Relaxed structures: YPbPI2

In YPbPI2, every Y atom was replaced by Sc or La. Each began in the structure of YPbPI2, and the atoms and the lattice relaxed within its symmetry.

YPbPI2 (P-6m2), unstable to distortion according to a learned potential, relaxed in r2SCAN+rVV10 (our DFT code):
{"group": "P-6m2", "cell": {"a": 4.509, "c": 12.186}, "sites": [["I", "2i", "2/3", "1/3", 0.3339], ["P", "1e", "2/3", "1/3", 0], ["Pb", "1d", "1/3", "2/3", 0.5], ["Y", "1a", 0, 0, 0]]}

ScPbPI2 (P-6m2), unstable to distortion according to a learned potential, relaxed in rVV10 (Quantum ESPRESSO):
{"group": "P-6m2", "cell": {"a": 4.328, "c": 11.96}, "sites": [["I", "2i", "2/3", "1/3", 0.3203], ["P", "1e", "2/3", "1/3", 0], ["Pb", "1d", "1/3", "2/3", 0.5], ["Sc", "1a", 0, 0, 0]]}

LaPbPI2 (P-6m2), unstable to distortion according to a learned potential, relaxed in rVV10 (Quantum ESPRESSO):
{"group": "P-6m2", "cell": {"a": 4.738, "c": 11.64}, "sites": [["I", "2i", "2/3", "1/3", 0.3259], ["La", "1a", 0, 0, 0], ["P", "1e", "2/3", "1/3", 0], ["Pb", "1d", "1/3", "2/3", 0.5]]}

ScPbPI2 (P-6m2), held on the lattice of YPbPI2, relaxed in r2SCAN+rVV10 (our DFT code):
{"group": "P-6m2", "cell": {"a": 4.509, "c": 12.216}, "sites": [["I", "2i", "2/3", "1/3", 0.3347], ["P", "1e", "2/3", "1/3", 0], ["Pb", "1d", "1/3", "2/3", 0.5], ["Sc", "1a", 0, 0, 0]]}

ScPbPI2 (P-6m2), held on the lattice of YPbPI2, relaxed in rVV10 (Quantum ESPRESSO):
{"group": "P-6m2", "cell": {"a": 4.536, "c": 11.919}, "sites": [["I", "2i", "2/3", "1/3", 0.3263], ["P", "1e", "2/3", "1/3", 0], ["Pb", "1d", "1/3", "2/3", 0.5], ["Sc", "1a", 0, 0, 0]]}
